Relaxed structures from a DFT study of the gas-phase silylation NbI5 + Si2H6 → Nb(SiH3)I4 + SiH3I

They can include metastable forms and fragments. Learned potentials proposed many of the starting structures.

A free molecule (3 H, 4 I, 1 Nb and 1 Si atoms, singlet), relaxed in ωB97X-D3(BJ):
9
pbc="F F F"
Nb 0.285 -0.404 1.078
I -1.252 -2.274 0.085
I 2.396 -1.812 1.499
I 1.403 1.959 0.966
I -1.297 0.18 3.05
Si -0.244 0.431 -1.334
H -0.507 -0.615 -2.354
H -1.514 1.161 -1.053
H 0.73 1.373 -1.937

The products' complex (6 H, 5 I, 1 Nb and 2 Si atoms, singlet), relaxed in ωB97X-D3(BJ):
14
pbc="F F F"
Nb -0.637 -1.784 -0.313
I -2.077 -3.56 -1.584
I -2.18 0.362 -0.511
I 1.949 1.144 0.725
I 1.745 -2.899 -0.314
I -1.06 -2.084 2.259
Si 0.09 2.291 1.833
H 0.733 3.104 2.889
H -0.797 1.262 2.406
H -0.573 3.148 0.832
Si 0.702 -0.223 -1.639
H 0.251 1.069 -2.197
H -0.228 -1.375 -2.27
H 2.082 -0.456 -2.117
